Relaxed structures from a DFT study of F at the coincidence interface of Cu(111) with N-terminated TiN(111)

They can include metastable forms and reference structures, such as a clean host or a free molecule. Learned potentials proposed many of the starting structures, and made any amorphous part.

A periodic cell (Cu83FN36Ti27), relaxed in r2SCAN with the first 30 atoms held:
147
Lattice="7.5849 4.3791 0 -7.5849 4.3791 0 0 0 22.9093" pbc="T T T"
Ti -0.851 1.461 18.439
Ti -3.37 2.925 18.439
Ti 1.687 2.925 18.439
Ti -5.907 4.39 18.439
Ti -0.851 4.391 18.439
Ti 4.206 4.391 18.439
Ti -3.379 5.839 18.439
Ti 1.677 5.84 18.439
Ti -0.841 7.304 18.439
N -5.062 2.926 19.383
N -0.005 2.925 19.383
N 5.052 2.926 19.383
N -0.005 0.006 19.515
N -2.533 1.466 19.525
N 2.523 1.466 19.525
N -2.533 4.385 19.515
N 2.523 4.385 19.515
N -0.005 5.845 19.525
Cu -1.255 0.756 21.129
Cu -2.557 2.927 21.129
Cu 2.499 2.927 21.129
Cu -6.315 5.093 21.129
Cu -3.784 5.135 21.129
Cu -1.259 5.093 21.129
Cu 1.273 5.135 21.129
Cu 3.798 5.093 21.129
Cu -0.029 7.306 21.129
Cu -5.062 2.926 21.278
Cu -0.005 2.925 21.278
Cu 5.052 2.926 21.278
Cu -1.286 2.194 0.314
Cu 1.26 2.183 0.315
Cu 3.769 2.195 0.315
Cu -5.06 4.394 0.314
Cu -2.54 4.383 0.269
Cu -0.004 4.395 0.313
Cu 2.518 4.383 0.27
Cu 5.054 4.395 0.315
Cu 7.576 4.383 0.27
Cu -1.27 6.563 0.315
Cu 1.241 6.572 0.314
Cu 3.789 6.562 0.315
Cu -0.015 1.458 2.364
Cu 2.513 1.463 2.378
Cu -3.804 3.653 2.366
Cu -1.283 3.657 2.362
Cu 1.253 3.655 2.364
Cu 3.776 3.656 2.366
Cu 6.312 3.654 2.366
Cu -2.545 5.839 2.366
Cu -0.016 5.843 2.376
Cu 2.513 5.838 2.365
Cu 5.043 5.843 2.379
Cu 1.249 8.032 2.366
Cu 1.248 0.73 4.428
Cu -2.544 2.924 4.43
Cu -0.018 2.923 4.423
Cu 2.512 2.924 4.425
Cu 5.041 2.925 4.429
Cu -3.81 5.113 4.431
Cu -1.283 5.115 4.427
Cu 1.248 5.115 4.426
Cu 3.779 5.117 4.431
Cu 6.307 5.113 4.432
Cu -0.015 7.3 4.43
Cu 2.514 7.3 4.434
Cu -3.805 2.198 6.506
Cu -1.292 2.191 6.498
Cu 1.245 2.184 6.484
Cu 3.77 2.195 6.493
Cu -5.076 4.377 6.489
Cu -2.549 4.384 6.482
Cu -0.034 4.395 6.472
Cu 2.515 4.389 6.472
Cu 5.046 4.394 6.491
Cu 7.565 4.375 6.483
Cu -1.28 6.57 6.495
Cu 1.243 6.571 6.502
Cu 1.185 3.701 8.448
Cu -0.045 1.437 8.539
Cu 3.802 3.684 8.515
Cu -5.071 5.781 8.542
Cu 6.306 3.646 8.555
Cu -3.796 3.663 8.568
Cu -1.302 3.654 8.552
Cu -2.554 5.83 8.555
Cu -0.02 5.849 8.605
Cu 2.508 5.836 8.557
Cu 5.02 5.843 8.625
Cu 1.229 8.042 8.563
F 2.271 2.928 10.058
Cu -0.025 2.931 10.496
Cu 5.038 2.932 10.494
Cu 2.526 7.296 10.507
Cu -2.516 2.926 10.67
Cu -6.324 5.103 10.677
Cu -3.842 5.113 10.687
Cu -1.295 5.135 10.651
Cu 1.254 5.121 10.674
Cu 3.755 5.112 10.699
Cu 6.305 5.104 10.652
Cu 0.008 7.3 10.657
N -2.52 1.468 12.28
N -2.518 4.38 12.27
N 2.53 4.436 12.28
N 7.579 4.38 12.258
N -5.054 5.793 12.285
N -0.005 5.845 12.267
N -5.055 2.925 12.406
N 0.013 2.923 12.384
N 5.056 2.923 12.375
Ti 3.348 2.925 13.232
Ti 0.866 1.458 13.317
Ti -1.672 2.925 13.344
Ti 0.865 4.392 13.316
Ti 5.906 4.393 13.344
Ti -1.68 5.834 13.346
Ti 0.842 7.304 13.337
Ti -4.201 4.38 13.36
Ti 3.383 5.849 13.362
N 1.695 2.924 14.648
N -0.839 1.462 14.661
N -3.363 2.925 14.673
N -5.904 4.383 14.67
N -0.839 4.387 14.661
N 4.209 4.38 14.657
N -3.375 5.848 14.657
N 1.681 5.845 14.67
N -0.844 7.304 14.662
Ti -0.006 0.006 15.891
Ti -2.529 1.47 15.897
Ti 2.53 1.467 15.884
Ti -5.056 2.925 15.902
Ti -0.006 2.925 15.886
Ti 5.046 2.925 15.883
Ti -2.529 4.38 15.897
Ti 2.529 4.383 15.883
Ti -0.007 5.843 15.892
N 0.842 1.465 17.114
N -1.687 2.924 17.121
N 3.365 2.925 17.116
N -4.216 4.388 17.12
N 0.842 4.385 17.115
N 5.897 4.385 17.116
N -1.688 5.845 17.116
N 3.368 5.841 17.119
N 0.838 7.304 17.118

A periodic cell (Cu83FN36Ti27), relaxed in r2SCAN with the first 30 atoms held:
147
Lattice="7.5849 4.3791 0 -7.5849 4.3791 0 0 0 22.9093" pbc="T T T"
Ti -0.851 1.461 18.439
Ti -3.37 2.925 18.439
Ti 1.687 2.925 18.439
Ti -5.907 4.39 18.439
Ti -0.851 4.391 18.439
Ti 4.206 4.391 18.439
Ti -3.379 5.839 18.439
Ti 1.677 5.84 18.439
Ti -0.841 7.304 18.439
N -5.062 2.926 19.383
N -0.005 2.925 19.383
N 5.052 2.926 19.383
N -0.005 0.006 19.515
N -2.533 1.466 19.525
N 2.523 1.466 19.525
N -2.533 4.385 19.515
N 2.523 4.385 19.515
N -0.005 5.845 19.525
Cu -1.255 0.756 21.129
Cu -2.557 2.927 21.129
Cu 2.499 2.927 21.129
Cu -6.315 5.093 21.129
Cu -3.784 5.135 21.129
Cu -1.259 5.093 21.129
Cu 1.273 5.135 21.129
Cu 3.798 5.093 21.129
Cu -0.029 7.306 21.129
Cu -5.062 2.926 21.278
Cu -0.005 2.925 21.278
Cu 5.052 2.926 21.278
Cu -0.003 0.009 0.27
Cu -3.789 2.188 0.316
Cu -1.28 2.198 0.318
Cu 1.267 2.187 0.318
Cu 3.776 2.198 0.315
Cu -5.054 4.399 0.315
Cu -2.531 4.388 0.27
Cu 0.004 4.399 0.317
Cu 2.526 4.387 0.271
Cu 5.06 4.4 0.314
Cu -1.262 6.566 0.315
Cu 1.249 6.577 0.316
Cu -2.53 1.472 2.382
Cu -0.001 1.468 2.37
Cu 2.528 1.472 2.381
Cu -6.324 3.665 2.367
Cu -3.788 3.664 2.366
Cu -1.267 3.664 2.37
Cu 1.268 3.663 2.369
Cu 3.79 3.664 2.366
Cu 6.325 3.663 2.365
Cu -2.529 5.847 2.366
Cu 2.526 5.847 2.367
Cu -0.001 5.852 2.381
Cu -1.26 0.748 4.434
Cu 1.27 0.748 4.435
Cu -5.051 2.936 4.427
Cu -2.523 2.934 4.434
Cu 0.005 2.936 4.436
Cu 2.533 2.934 4.432
Cu 5.062 2.937 4.428
Cu -3.785 5.125 4.431
Cu -1.258 5.127 4.434
Cu 1.267 5.127 4.433
Cu 3.795 5.124 4.432
Cu 0.005 7.319 4.432
Cu 0.007 0.018 6.481
Cu -3.787 2.202 6.495
Cu -1.26 2.207 6.51
Cu 1.275 2.207 6.508
Cu 3.801 2.204 6.495
Cu -5.043 4.402 6.493
Cu -2.522 4.399 6.481
Cu 0.007 4.404 6.508
Cu 2.537 4.398 6.481
Cu 5.06 4.4 6.496
Cu -1.253 6.591 6.495
Cu 1.266 6.593 6.495
Cu 0.004 1.412 8.531
Cu -3.771 3.657 8.55
Cu -1.312 3.706 8.53
Cu 1.33 3.699 8.528
Cu -2.532 1.473 8.593
Cu 2.546 1.474 8.592
Cu -6.31 3.686 8.55
Cu 3.79 3.667 8.553
Cu 6.331 3.678 8.553
Cu -2.515 5.851 8.553
Cu 0.006 5.871 8.593
Cu 2.518 5.851 8.55
F 0.01 2.939 10.037
Cu -5.051 2.936 10.494
Cu 5.061 2.934 10.499
Cu -3.801 5.109 10.63
Cu 3.791 5.144 10.631
Cu 0.025 7.317 10.63
Cu 1.275 0.744 10.68
Cu -2.529 2.934 10.682
Cu 2.577 2.935 10.678
Cu 1.268 5.135 10.681
Cu 6.3 5.087 10.681
Cu -1.279 5.166 10.679
N -0.002 0.014 12.239
N -2.519 1.471 12.247
N 2.517 1.472 12.248
N -2.52 4.383 12.239
N 2.522 4.38 12.238
N -0.002 5.833 12.248
N -5.058 2.925 12.386
N 5.056 2.925 12.395
N -0.002 2.924 12.473
Ti 0.835 1.474 13.328
Ti -1.674 2.927 13.328
Ti 3.368 2.926 13.344
Ti -4.21 4.394 13.325
Ti 0.837 4.375 13.326
Ti 5.899 4.387 13.345
Ti -1.686 5.843 13.347
Ti 3.375 5.838 13.327
Ti 0.833 7.304 13.327
N -0.848 1.461 14.671
N -3.373 2.926 14.658
N 1.689 2.925 14.671
N -5.902 4.385 14.658
N -0.848 4.39 14.671
N 4.209 4.388 14.652
N -3.376 5.842 14.652
N 1.683 5.844 14.658
N -0.842 7.305 14.653
Ti 2.53 1.461 15.887
Ti -5.06 2.926 15.89
Ti -0.003 2.925 15.899
Ti 5.053 2.925 15.887
Ti -2.538 4.387 15.887
Ti 2.531 4.391 15.886
Ti 7.582 4.378 15.887
Ti 5.048 5.842 15.887
Ti -0.002 5.851 15.887
N 0.841 1.464 17.116
N -1.692 2.926 17.116
N 3.364 2.925 17.116
N -4.217 4.386 17.118
N 0.84 4.387 17.116
N 5.897 4.388 17.116
N -1.687 5.842 17.116
N 3.368 5.844 17.118
N 0.839 7.304 17.117

A periodic cell (Cu83FN36Ti27), relaxed in r2SCAN with the first 30 atoms held:
147
Lattice="7.5849 4.3791 0 -7.5849 4.3791 0 0 0 22.9093" pbc="T T T"
Ti -0.851 1.461 18.439
Ti -3.37 2.925 18.439
Ti 1.687 2.925 18.439
Ti -5.907 4.39 18.439
Ti -0.851 4.391 18.439
Ti 4.206 4.391 18.439
Ti -3.379 5.839 18.439
Ti 1.677 5.84 18.439
Ti -0.841 7.304 18.439
N -5.062 2.926 19.383
N -0.005 2.925 19.383
N 5.052 2.926 19.383
N -0.005 0.006 19.515
N -2.533 1.466 19.525
N 2.523 1.466 19.525
N -2.533 4.385 19.515
N 2.523 4.385 19.515
N -0.005 5.845 19.525
Cu -1.255 0.756 21.129
Cu -2.557 2.927 21.129
Cu 2.499 2.927 21.129
Cu -6.315 5.093 21.129
Cu -3.784 5.135 21.129
Cu -1.259 5.093 21.129
Cu 1.273 5.135 21.129
Cu 3.798 5.093 21.129
Cu -0.029 7.306 21.129
Cu -5.062 2.926 21.278
Cu -0.005 2.925 21.278
Cu 5.052 2.926 21.278
Cu -0.003 0.006 0.27
Cu -1.282 2.196 0.317
Cu 1.266 2.187 0.316
Cu 3.776 2.196 0.316
Cu -5.057 4.397 0.315
Cu -2.533 4.388 0.27
Cu 0.002 4.397 0.316
Cu 2.523 4.385 0.271
Cu 5.058 4.399 0.313
Cu -1.265 6.564 0.315
Cu 1.247 6.577 0.316
Cu 3.794 6.564 0.314
Cu -2.532 1.469 2.381
Cu -0.004 1.466 2.366
Cu 2.526 1.47 2.38
Cu -6.326 3.662 2.37
Cu -3.791 3.66 2.361
Cu -1.269 3.661 2.366
Cu 1.266 3.661 2.369
Cu 3.788 3.661 2.366
Cu 6.322 3.661 2.361
Cu -2.532 5.844 2.37
Cu -0.003 5.849 2.38
Cu 2.524 5.845 2.366
Cu -1.262 0.744 4.431
Cu 1.266 0.741 4.43
Cu -5.054 2.937 4.43
Cu -2.527 2.933 4.43
Cu 0.002 2.934 4.435
Cu 2.533 2.929 4.433
Cu 5.063 2.932 4.43
Cu -3.788 5.121 4.43
Cu -1.264 5.124 4.429
Cu 1.264 5.127 4.433
Cu 3.802 5.127 4.427
Cu 0.001 7.316 4.428
Cu 2.577 4.423 6.435
Cu -0.002 0.015 6.485
Cu -3.789 2.209 6.499
Cu -1.269 2.203 6.498
Cu 1.266 2.16 6.475
Cu 3.803 2.198 6.496
Cu -5.047 4.405 6.503
Cu -2.525 4.39 6.485
Cu -0.03 4.417 6.481
Cu 5.063 4.394 6.5
Cu -1.251 6.582 6.502
Cu 1.263 6.595 6.496
F 1.397 3.694 8.094
Cu -0.025 1.441 8.556
Cu -2.53 1.478 8.596
Cu 2.534 1.464 8.619
Cu -6.332 3.677 8.555
Cu -3.788 3.667 8.556
Cu -1.295 3.674 8.557
Cu 3.805 3.674 8.568
Cu 6.326 3.66 8.555
Cu -2.536 5.84 8.555
Cu -0.008 5.869 8.616
Cu 2.53 5.864 8.561
Cu -5.057 2.937 10.504
Cu 0.006 2.937 10.47
Cu 5.063 2.926 10.506
Cu 1.252 0.783 10.649
Cu -1.255 5.132 10.649
Cu 3.785 5.144 10.644
Cu -2.5 2.937 10.653
Cu 2.574 2.937 10.688
Cu -3.807 5.107 10.657
Cu 1.273 5.118 10.669
Cu 6.312 5.106 10.652
Cu 0.027 7.311 10.658
N 0 0.002 12.249
N -2.528 4.383 12.25
N 2.527 4.38 12.246
N -2.53 1.464 12.253
N 2.526 1.461 12.272
N -0.006 5.843 12.27
N -5.059 2.922 12.396
N 0.005 2.924 12.383
N 5.054 2.922 12.398
Ti 0.844 1.461 13.339
Ti -1.687 2.925 13.335
Ti -4.212 4.388 13.336
Ti 0.843 4.387 13.336
Ti 5.902 4.388 13.334
Ti -1.684 5.838 13.338
Ti 3.374 5.837 13.336
Ti 0.834 7.303 13.341
Ti 3.367 2.922 13.355
N -0.847 1.462 14.658
N -3.371 2.923 14.66
N 1.684 2.923 14.663
N -5.902 4.385 14.662
N -0.846 4.384 14.66
N 4.21 4.386 14.659
N -3.375 5.84 14.663
N 1.682 5.841 14.661
N -0.845 7.304 14.662
Ti -0.004 0.005 15.887
Ti -2.531 1.462 15.886
Ti 2.524 1.463 15.892
Ti -5.06 2.924 15.889
Ti -0.003 2.924 15.888
Ti 5.054 2.924 15.889
Ti -2.532 4.384 15.887
Ti 2.524 4.385 15.889
Ti -0.004 5.842 15.888
N 0.839 1.463 17.117
N -1.691 2.924 17.115
N 3.365 2.924 17.117
N -4.216 4.385 17.117
N 0.84 4.386 17.117
N 5.897 4.386 17.117
N -1.688 5.842 17.117
N 3.369 5.843 17.116
N 0.837 7.304 17.116

A periodic cell (Cu83FN36Ti27), relaxed in r2SCAN with the first 30 atoms held:
147
Lattice="7.5849 4.3791 0 -7.5849 4.3791 0 0 0 22.9093" pbc="T T T"
Ti -0.851 1.461 18.439
Ti -3.37 2.925 18.439
Ti 1.687 2.925 18.439
Ti -5.907 4.39 18.439
Ti -0.851 4.391 18.439
Ti 4.206 4.391 18.439
Ti -3.379 5.839 18.439
Ti 1.677 5.84 18.439
Ti -0.841 7.304 18.439
N -5.062 2.926 19.383
N -0.005 2.925 19.383
N 5.052 2.926 19.383
N -0.005 0.006 19.515
N -2.533 1.466 19.525
N 2.523 1.466 19.525
N -2.533 4.385 19.515
N 2.523 4.385 19.515
N -0.005 5.845 19.525
Cu -1.255 0.756 21.129
Cu -2.557 2.927 21.129
Cu 2.499 2.927 21.129
Cu -6.315 5.093 21.129
Cu -3.784 5.135 21.129
Cu -1.259 5.093 21.129
Cu 1.273 5.135 21.129
Cu 3.798 5.093 21.129
Cu -0.029 7.306 21.129
Cu -5.062 2.926 21.278
Cu -0.005 2.925 21.278
Cu 5.052 2.926 21.278
Cu -0.005 0.004 0.27
Cu -1.282 2.196 0.314
Cu 1.265 2.183 0.314
Cu 3.776 2.195 0.314
Cu -5.055 4.396 0.314
Cu -2.532 4.383 0.27
Cu 0 4.394 0.314
Cu 2.524 4.385 0.27
Cu 5.06 4.396 0.313
Cu -1.262 6.564 0.314
Cu 1.249 6.572 0.315
Cu 3.792 6.562 0.314
Cu -2.531 1.465 2.375
Cu -0.004 1.46 2.362
Cu 2.526 1.465 2.378
Cu -6.325 3.657 2.362
Cu -3.79 3.655 2.362
Cu -1.27 3.658 2.368
Cu 1.266 3.656 2.363
Cu 3.789 3.657 2.362
Cu 6.324 3.656 2.367
Cu -2.531 5.84 2.363
Cu -0.002 5.844 2.375
Cu 2.525 5.838 2.368
Cu -1.262 0.739 4.43
Cu 1.266 0.736 4.428
Cu -5.052 2.921 4.421
Cu -2.524 2.926 4.428
Cu -0.002 2.931 4.421
Cu 2.533 2.932 4.426
Cu 5.069 2.931 4.422
Cu -3.785 5.115 4.426
Cu -1.258 5.117 4.429
Cu 1.268 5.118 4.429
Cu 3.798 5.118 4.428
Cu 0.004 7.305 4.43
Cu 1.221 2.225 6.449
Cu 3.847 2.227 6.446
Cu -5.049 4.331 6.449
Cu -0.003 0.003 6.482
Cu -3.777 2.193 6.5
Cu -1.267 2.193 6.501
Cu -2.513 4.382 6.482
Cu 0.01 4.398 6.5
Cu 2.535 4.398 6.482
Cu 5.062 4.397 6.499
Cu -1.252 6.569 6.499
Cu 1.26 6.575 6.501
F 2.543 1.471 8.024
Cu -2.524 1.467 8.611
Cu -0.023 1.454 8.561
Cu -3.764 3.637 8.561
Cu -1.267 3.667 8.557
Cu 1.27 3.673 8.561
Cu 3.802 3.689 8.56
Cu -2.509 5.835 8.562
Cu 0.004 5.846 8.609
Cu 2.527 5.834 8.558
Cu -1.247 8.036 8.557
Cu 1.253 8.029 8.561
Cu -5.053 2.93 10.503
Cu 0.006 2.921 10.503
Cu 5.054 2.924 10.503
Cu 1.27 0.762 10.632
Cu 2.551 2.91 10.63
Cu -3.815 5.104 10.632
Cu -2.514 2.932 10.664
Cu -1.282 5.142 10.662
Cu 1.253 5.083 10.661
Cu 3.784 5.123 10.664
Cu 6.322 5.101 10.664
Cu 0.036 7.309 10.661
N 2.526 1.464 12.232
N -2.531 1.464 12.265
N -2.522 4.38 12.264
N 2.525 4.391 12.265
N 7.577 4.377 12.264
N -0.002 5.843 12.259
N -5.059 2.923 12.396
N -0.003 2.924 12.396
N 5.055 2.923 12.396
Ti 0.843 1.457 13.333
Ti -1.692 2.924 13.344
Ti 3.361 2.926 13.334
Ti -4.211 4.391 13.334
Ti 0.844 4.389 13.341
Ti 5.899 4.388 13.342
Ti -1.685 5.839 13.341
Ti 3.371 5.84 13.342
Ti 0.835 7.304 13.342
N -0.845 1.462 14.662
N -3.372 2.926 14.662
N 1.685 2.923 14.658
N -5.903 4.386 14.659
N -0.846 4.385 14.665
N 4.208 4.384 14.662
N -3.376 5.841 14.658
N 1.681 5.843 14.664
N -0.845 7.303 14.665
Ti -0.003 0.005 15.889
Ti -2.532 1.464 15.888
Ti 2.525 1.465 15.886
Ti -5.06 2.926 15.889
Ti -0.002 2.923 15.889
Ti 5.051 2.924 15.889
Ti -2.532 4.385 15.89
Ti 2.524 4.383 15.889
Ti -0.003 5.843 15.891
N 0.841 1.464 17.117
N -1.691 2.924 17.117
N 3.365 2.924 17.117
N -4.217 4.386 17.117
N 0.839 4.386 17.117
N 5.896 4.386 17.117
N -1.688 5.843 17.117
N 3.368 5.843 17.117
N 0.837 7.303 17.117

A periodic cell (Cu84FN36Ti27), relaxed in r2SCAN with the first 30 atoms held:
148
Lattice="7.5849 4.3791 0 -7.5849 4.3791 0 0 0 22.9093" pbc="T T T"
Ti -0.851 1.461 18.439
Ti -3.37 2.925 18.439
Ti 1.687 2.925 18.439
Ti -5.907 4.39 18.439
Ti -0.851 4.391 18.439
Ti 4.206 4.391 18.439
Ti -3.379 5.839 18.439
Ti 1.677 5.84 18.439
Ti -0.841 7.304 18.439
N -5.062 2.926 19.383
N -0.005 2.925 19.383
N 5.052 2.926 19.383
N -0.005 0.006 19.515
N -2.533 1.466 19.525
N 2.523 1.466 19.525
N -2.533 4.385 19.515
N 2.523 4.385 19.515
N -0.005 5.845 19.525
Cu -1.255 0.756 21.129
Cu -2.557 2.927 21.129
Cu 2.499 2.927 21.129
Cu -6.315 5.093 21.129
Cu -3.784 5.135 21.129
Cu -1.259 5.093 21.129
Cu 1.273 5.135 21.129
Cu 3.798 5.093 21.129
Cu -0.029 7.306 21.129
Cu -5.062 2.926 21.278
Cu -0.005 2.925 21.278
Cu 5.052 2.926 21.278
Cu 1.287 2.146 0.295
Cu -1.261 2.158 0.3
Cu -2.512 4.349 0.255
Cu 2.547 4.346 0.256
Cu -5.033 4.359 0.303
Cu 0.023 4.36 0.304
Cu 5.081 4.361 0.304
Cu -3.788 6.537 0.301
Cu -1.241 6.526 0.297
Cu 1.269 6.536 0.301
Cu 3.815 6.526 0.297
Cu 0.017 8.727 0.255
Cu 0.036 1.387 2.333
Cu -3.751 3.584 2.335
Cu -1.23 3.586 2.336
Cu 1.308 3.581 2.332
Cu 3.833 3.584 2.34
Cu -5.018 5.772 2.347
Cu -2.49 5.768 2.338
Cu 2.568 5.764 2.337
Cu -1.218 7.961 2.336
Cu 1.3 7.961 2.337
Cu 0.04 5.769 2.352
Cu 5.094 5.773 2.351
Cu -2.473 2.825 4.383
Cu 0.061 2.819 4.378
Cu 2.594 2.818 4.379
Cu -6.26 5.006 4.378
Cu -3.732 5.012 4.387
Cu -1.202 5.008 4.389
Cu 1.329 5 4.387
Cu 3.862 5.005 4.39
Cu 6.382 5.007 4.388
Cu -2.456 7.201 4.391
Cu 0.064 7.192 4.386
Cu 2.589 7.194 4.383
Cu -1.221 2.077 6.408
Cu 1.359 2.053 6.419
Cu -4.978 4.239 6.429
Cu 0.078 4.24 6.438
Cu 2.625 4.234 6.423
Cu -2.452 4.259 6.43
Cu 1.345 6.414 6.43
Cu 3.875 6.426 6.434
Cu -3.69 6.452 6.427
Cu 0.09 8.606 6.414
Cu 5.15 4.248 6.471
Cu -1.169 6.427 6.45
Cu -0.028 1.322 8.324
Cu 1.378 3.5 8.45
Cu -4.849 5.672 8.43
Cu -3.674 3.468 8.466
Cu -1.194 3.514 8.505
Cu 3.891 3.488 8.537
Cu 0.116 5.64 8.536
Cu 2.643 5.63 8.461
Cu -2.4 5.685 8.499
Cu 1.378 7.818 8.474
Cu -1.127 7.852 8.509
Cu 5.139 5.655 8.571
F 1.167 1.242 9.985
Cu 2.742 6.973 10.403
Cu 0.033 2.887 10.485
Cu -3.56 4.846 10.522
Cu 0.167 7.011 10.544
Cu -2.369 7.104 10.494
Cu -2.374 2.671 10.602
Cu 2.79 2.7 10.638
Cu 1.47 4.845 10.557
Cu 6.459 4.837 10.612
Cu 3.962 4.891 10.679
Cu -1.128 4.964 10.661
Cu -5.896 4.391 11.383
N -2.536 1.487 12.29
N 2.539 1.533 12.343
N -2.55 4.395 12.277
N 2.514 4.398 12.281
N 7.522 4.414 12.32
N -0.004 5.874 12.281
N -5.058 2.927 12.355
N -0.004 2.928 12.388
N 5.044 2.944 12.396
Ti -1.701 2.942 13.341
Ti 0.837 4.408 13.328
Ti -1.696 5.859 13.318
Ti 3.357 5.867 13.319
Ti 0.826 1.501 13.389
Ti 3.361 2.946 13.37
Ti -4.197 4.42 13.385
Ti 5.889 4.407 13.361
Ti 0.805 7.308 13.386
N -0.858 1.483 14.681
N -3.379 2.941 14.667
N 1.674 2.947 14.682
N -5.91 4.398 14.67
N -0.854 4.402 14.664
N 4.198 4.409 14.673
N -3.374 5.858 14.679
N 1.671 5.857 14.664
N -0.856 7.313 14.676
Ti -0.005 0.019 15.905
Ti -2.542 1.481 15.898
Ti 2.515 1.473 15.907
Ti -5.067 2.938 15.896
Ti -0.012 2.941 15.902
Ti 5.05 2.934 15.902
Ti -2.534 4.396 15.899
Ti 2.517 4.404 15.897
Ti -0.011 5.851 15.898
N 0.836 1.473 17.126
N -1.694 2.934 17.124
N 3.363 2.935 17.122
N -4.22 4.393 17.123
N 0.834 4.395 17.124
N 5.89 4.395 17.123
N -1.692 5.851 17.123
N 3.364 5.851 17.123
N 0.834 7.31 17.122

A periodic cell (Cu84FN36Ti27), relaxed in r2SCAN with the first 30 atoms held:
148
Lattice="7.5849 4.3791 0 -7.5849 4.3791 0 0 0 22.9093" pbc="T T T"
Ti -0.851 1.461 18.439
Ti -3.37 2.925 18.439
Ti 1.687 2.925 18.439
Ti -5.907 4.39 18.439
Ti -0.851 4.391 18.439
Ti 4.206 4.391 18.439
Ti -3.379 5.839 18.439
Ti 1.677 5.84 18.439
Ti -0.841 7.304 18.439
N -5.062 2.926 19.383
N -0.005 2.925 19.383
N 5.052 2.926 19.383
N -0.005 0.006 19.515
N -2.533 1.466 19.525
N 2.523 1.466 19.525
N -2.533 4.385 19.515
N 2.523 4.385 19.515
N -0.005 5.845 19.525
Cu -1.255 0.756 21.129
Cu -2.557 2.927 21.129
Cu 2.499 2.927 21.129
Cu -6.315 5.093 21.129
Cu -3.784 5.135 21.129
Cu -1.259 5.093 21.129
Cu 1.273 5.135 21.129
Cu 3.798 5.093 21.129
Cu -0.029 7.306 21.129
Cu -5.062 2.926 21.278
Cu -0.005 2.925 21.278
Cu 5.052 2.926 21.278
Cu -1.288 2.186 0.303
Cu 1.262 2.172 0.3
Cu 3.772 2.185 0.303
Cu -5.058 4.387 0.301
Cu -2.535 4.376 0.258
Cu -0.002 4.386 0.303
Cu 2.519 4.372 0.258
Cu 5.054 4.387 0.305
Cu 7.577 4.374 0.255
Cu -1.265 6.554 0.301
Cu 1.243 6.565 0.299
Cu 3.79 6.553 0.3
Cu -0.015 1.441 2.337
Cu -3.796 3.638 2.334
Cu -1.277 3.638 2.347
Cu 1.256 3.629 2.34
Cu 3.778 3.637 2.348
Cu -5.067 5.824 2.349
Cu -2.535 5.824 2.341
Cu -0.009 5.824 2.349
Cu 2.517 5.817 2.334
Cu -1.272 8.019 2.337
Cu 1.251 8.017 2.335
Cu 5.04 5.827 2.358
Cu -2.545 2.902 4.4
Cu -0.015 2.888 4.399
Cu 2.514 2.887 4.397
Cu -6.335 5.088 4.383
Cu -3.791 5.095 4.377
Cu -1.266 5.092 4.397
Cu 1.254 5.071 4.377
Cu 3.774 5.088 4.402
Cu 6.299 5.092 4.388
Cu -2.533 7.283 4.398
Cu -0.013 7.278 4.381
Cu 2.521 7.274 4.376
Cu -0.011 4.336 6.447
Cu 2.511 4.332 6.436
Cu -5.027 4.377 6.393
Cu -2.527 4.358 6.433
Cu 7.538 4.368 6.406
Cu -3.801 6.547 6.442
Cu 1.246 6.488 6.39
Cu 1.247 2.147 6.468
Cu -1.294 2.156 6.456
Cu 5.036 4.36 6.459
Cu -1.266 6.543 6.464
Cu 3.776 6.539 6.464
Cu 1.279 7.977 8.212
Cu -0.029 1.427 8.533
Cu -3.772 3.621 8.504
Cu -1.294 3.603 8.473
Cu 1.247 3.624 8.514
Cu 3.769 3.628 8.483
Cu -5.075 5.827 8.545
Cu -2.576 5.802 8.492
Cu 2.511 5.769 8.501
Cu -1.285 7.983 8.525
Cu -0.044 5.775 8.552
Cu 5.044 5.786 8.571
F 1.138 8.029 10.161
Cu 4.934 2.863 10.468
Cu -0.064 2.987 10.479
Cu -1.472 4.972 10.533
Cu 2.787 7.1 10.524
Cu -2.468 2.796 10.619
Cu 2.531 3.006 10.574
Cu 3.828 5.031 10.63
Cu -3.885 5.073 10.637
Cu 1.21 5.073 10.639
Cu 6.328 5.013 10.658
Cu 1.225 1.097 10.792
Cu -0.38 6.991 10.817
N -0.03 0.039 12.327
N -2.521 1.467 12.284
N 2.524 1.46 12.291
N -2.529 4.393 12.263
N 2.526 4.379 12.264
N 0.039 5.836 12.325
N -5.061 2.93 12.408
N 0.003 2.931 12.4
N 5.051 2.934 12.389
Ti -1.691 2.932 13.328
Ti 3.361 2.921 13.335
Ti -4.216 4.393 13.343
Ti -1.684 5.846 13.323
Ti 3.367 5.843 13.324
Ti 0.828 1.471 13.399
Ti 0.846 4.39 13.358
Ti 5.896 4.398 13.373
Ti 0.835 7.333 13.359
N -0.852 1.475 14.681
N -3.369 2.927 14.669
N 1.689 2.929 14.677
N -5.899 4.388 14.679
N -0.848 4.392 14.669
N 4.204 4.391 14.671
N -3.37 5.843 14.664
N 1.687 5.849 14.678
N -0.846 7.307 14.673
Ti -0.003 0.008 15.907
Ti -2.53 1.468 15.898
Ti 2.528 1.467 15.901
Ti -5.058 2.928 15.899
Ti -0.003 2.93 15.906
Ti 5.052 2.925 15.895
Ti -2.528 4.39 15.891
Ti 2.528 4.383 15.897
Ti -0.003 5.85 15.897
N 0.841 1.468 17.125
N -1.692 2.928 17.121
N 3.368 2.927 17.123
N -4.214 4.387 17.121
N 0.84 4.39 17.122
N 5.894 4.387 17.122
N -1.688 5.845 17.121
N 3.369 5.845 17.121
N 0.839 7.305 17.123
